Relaxed structures: P42/mnm SnO2(100) on P2/c MgWO4(010)

3 cells of SnO2(100) on 2 of MgWO4(010), with [010] along [001]; the film is strained by +3.3% and −3.1% in the plane and −0.3% along its normal. The learned potential PET-MAD placed the film on the substrate, for up to three pairs of terminations. DFT then relaxed up to 6 Å on each side of the interface, with the rest of the substrate held and the rest of the film rigid, and the same atoms of each slab alone.

The interface (16 Mg, 112 O, 24 Sn and 16 W atoms), relaxed in r2SCAN+rVV10:
168
Lattice="0.0375 4.9075 0 -9.316 0 0 0 0 56" pbc="T T F"
O -5.849 2.796 7.291
O -1.191 2.796 7.291
O -8.081 4.578 7.287
O -3.423 4.578 7.287
Mg -4.655 1.234 7.836
Mg 0.003 1.234 7.836
W -6.967 3.686 8.349
W -2.309 3.686 8.349
O -5.963 0.274 8.87
O -1.305 0.274 8.87
O -8.004 2.193 8.871
O -3.346 2.193 8.871
O -7.979 4.63 10.05
O -3.321 4.63 10.05
O -5.944 2.739 10.053
O -1.286 2.739 10.053
W -6.977 1.23 10.52
W -2.319 1.23 10.52
Mg -4.63 3.682 11.312
Mg 0.028 3.682 11.312
O -5.79 0.475 11.623
O -1.132 0.475 11.623
O -8.17 1.978 11.621
O -3.512 1.978 11.621
O -5.762 2.936 12.982
O -1.104 2.936 12.982
O -8.155 4.426 12.982
O -3.497 4.426 12.982
Mg -4.649 1.227 13.259
Mg 0.009 1.227 13.259
W -6.959 3.681 14.091
W -2.301 3.681 14.091
O -5.971 0.318 14.518
O -1.313 0.318 14.518
O -7.984 2.136 14.518
O -3.326 2.136 14.518
O -5.952 2.771 15.729
O -1.294 2.771 15.729
O -7.966 4.59 15.729
O -3.308 4.59 15.729
W -6.978 1.227 16.156
W -2.32 1.227 16.156
Mg -4.63 3.681 16.988
Mg 0.028 3.681 16.988
O -5.781 0.482 17.265
O -1.123 0.482 17.265
O -8.174 1.972 17.265
O -3.516 1.972 17.265
O -5.762 2.936 18.633
O -1.104 2.936 18.633
O -8.155 4.426 18.633
O -3.497 4.426 18.633
Mg -4.649 1.227 18.91
Mg 0.009 1.227 18.91
W -6.959 3.681 19.742
W -2.301 3.681 19.742
O -5.971 0.318 20.169
O -1.313 0.318 20.169
O -7.984 2.136 20.169
O -3.326 2.136 20.169
O -5.952 2.771 21.38
O -1.294 2.771 21.38
O -7.966 4.59 21.38
O -3.308 4.59 21.38
W -6.978 1.227 21.807
W -2.32 1.227 21.807
Mg -4.63 3.681 22.639
Mg 0.028 3.681 22.639
O -5.781 0.482 22.917
O -1.123 0.482 22.917
O -8.174 1.972 22.917
O -3.516 1.972 22.917
O -5.741 2.936 24.305
O -1.112 2.925 24.306
O -8.124 4.434 24.283
O -3.493 4.421 24.316
Mg -4.646 1.22 24.598
Mg 0.006 1.221 24.56
W -6.953 3.675 25.398
W -2.31 3.659 25.419
O -1.302 0.292 25.826
O -7.964 2.134 25.786
O -5.936 0.284 25.896
O -3.333 2.134 25.881
O -7.96 4.561 27.017
O -5.958 2.734 27.076
O -1.268 2.756 27.058
O -3.251 4.531 27.103
W -7.032 1.217 27.489
W -2.218 1.183 27.509
Mg -4.499 3.422 28.173
Mg -9.252 3.672 28.246
O -8.287 1.958 28.43
O -1.005 0.483 28.58
O -3.4 1.805 28.673
O -6.041 0.609 28.877
O -8.109 4.011 29.966
O -4.783 3.691 30.119
O -1.73 3.707 30.252
Sn -6.409 4.701 30.811
Sn -3.291 4.606 31.072
Sn -0.232 4.715 31.122
O -7.968 0.901 31.795
O -4.891 0.855 31.758
O -1.817 0.928 31.828
O -6.435 3.269 32.389
O -3.32 3.279 32.581
O -0.21 3.277 32.554
Sn -7.958 2.272 33.344
Sn -4.898 2.254 33.317
Sn -1.771 2.254 33.407
O -6.427 1.292 34.263
O -3.346 1.261 34.259
O -0.205 1.256 34.252
O -7.953 3.746 34.805
O -4.867 3.74 34.798
O -1.747 3.738 34.828
Sn -6.403 4.696 35.726
Sn -3.298 4.696 35.726
Sn -0.193 4.696 35.726
O -7.991 0.724 36.674
O -4.886 0.724 36.674
O -1.78 0.724 36.674
O -6.419 3.177 37.146
O -3.314 3.177 37.146
O -0.209 3.177 37.146
Sn -7.975 2.242 38.095
Sn -4.87 2.242 38.095
Sn -1.764 2.242 38.095
O -6.425 1.306 39.044
O -3.32 1.306 39.044
O -0.215 1.306 39.044
O -7.959 3.759 39.515
O -4.853 3.759 39.515
O -1.748 3.759 39.515
Sn -6.403 4.696 40.464
Sn -3.298 4.696 40.464
Sn -0.193 4.696 40.464
O -7.991 0.724 41.412
O -4.886 0.724 41.412
O -1.78 0.724 41.412
O -6.419 3.177 41.884
O -3.314 3.177 41.884
O -0.209 3.177 41.884
Sn -7.975 2.242 42.833
Sn -4.87 2.242 42.833
Sn -1.764 2.242 42.833
O -6.426 1.311 43.779
O -3.321 1.311 43.779
O -0.215 1.311 43.779
O -7.96 3.758 44.257
O -4.855 3.758 44.257
O -1.749 3.758 44.257
Sn -6.404 4.7 45.197
Sn -3.299 4.7 45.197
Sn -0.194 4.7 45.197
O -7.991 0.768 46.114
O -4.886 0.768 46.114
O -1.78 0.768 46.114
O -6.419 3.304 46.706
O -3.313 3.304 46.706
O -0.208 3.304 46.706
Sn -7.977 2.192 47.58
Sn -4.871 2.192 47.58
Sn -1.766 2.192 47.58
O -6.426 1.607 48.652
O -3.32 1.607 48.652
O -0.215 1.607 48.652

The strained slab of P42/mnm SnO2(100) alone (48 O and 24 Sn atoms), relaxed in r2SCAN+rVV10:
72
Lattice="0.0375 4.9075 0 -9.316 0 0 0 0 32" pbc="T T F"
O -7.927 3.991 6.64
O -4.822 3.991 6.64
O -1.716 3.991 6.64
Sn -6.373 4.585 7.708
Sn -3.268 4.585 7.708
Sn -0.162 4.585 7.708
O -7.957 0.8 8.576
O -4.852 0.799 8.576
O -1.747 0.799 8.576
O -6.388 3.168 9.172
O -3.283 3.168 9.172
O -0.178 3.168 9.172
Sn -7.944 2.188 10.085
Sn -4.839 2.188 10.085
Sn -1.734 2.188 10.085
O -6.395 1.245 11.023
O -3.29 1.245 11.023
O -0.184 1.245 11.023
O -7.93 3.703 11.505
O -4.824 3.703 11.505
O -1.719 3.703 11.505
Sn -6.373 4.639 12.446
Sn -3.268 4.639 12.446
Sn -0.163 4.639 12.446
O -7.961 0.667 13.394
O -4.855 0.667 13.394
O -1.75 0.667 13.394
O -6.389 3.12 13.866
O -3.284 3.12 13.866
O -0.179 3.12 13.866
Sn -7.945 2.185 14.815
Sn -4.84 2.185 14.815
Sn -1.734 2.185 14.815
O -6.395 1.25 15.764
O -3.29 1.25 15.764
O -0.184 1.25 15.764
O -7.929 3.703 16.235
O -4.823 3.703 16.235
O -1.718 3.703 16.235
Sn -6.373 4.639 17.184
Sn -3.268 4.639 17.184
Sn -0.163 4.639 17.184
O -7.961 0.667 18.132
O -4.855 0.667 18.132
O -1.75 0.667 18.132
O -6.389 3.12 18.604
O -3.284 3.12 18.604
O -0.179 3.12 18.604
Sn -7.945 2.185 19.553
Sn -4.84 2.185 19.553
Sn -1.734 2.185 19.553
O -6.396 1.254 20.5
O -3.29 1.254 20.5
O -0.185 1.254 20.5
O -7.93 3.701 20.977
O -4.824 3.701 20.977
O -1.719 3.701 20.977
Sn -6.374 4.643 21.917
Sn -3.269 4.643 21.917
Sn -0.164 4.643 21.917
O -7.961 0.712 22.834
O -4.856 0.712 22.834
O -1.75 0.712 22.834
O -6.388 3.247 23.426
O -3.283 3.247 23.426
O -0.178 3.247 23.426
Sn -7.946 2.135 24.3
Sn -4.841 2.135 24.3
Sn -1.736 2.135 24.3
O -6.395 1.55 25.372
O -3.29 1.55 25.372
O -0.185 1.55 25.372
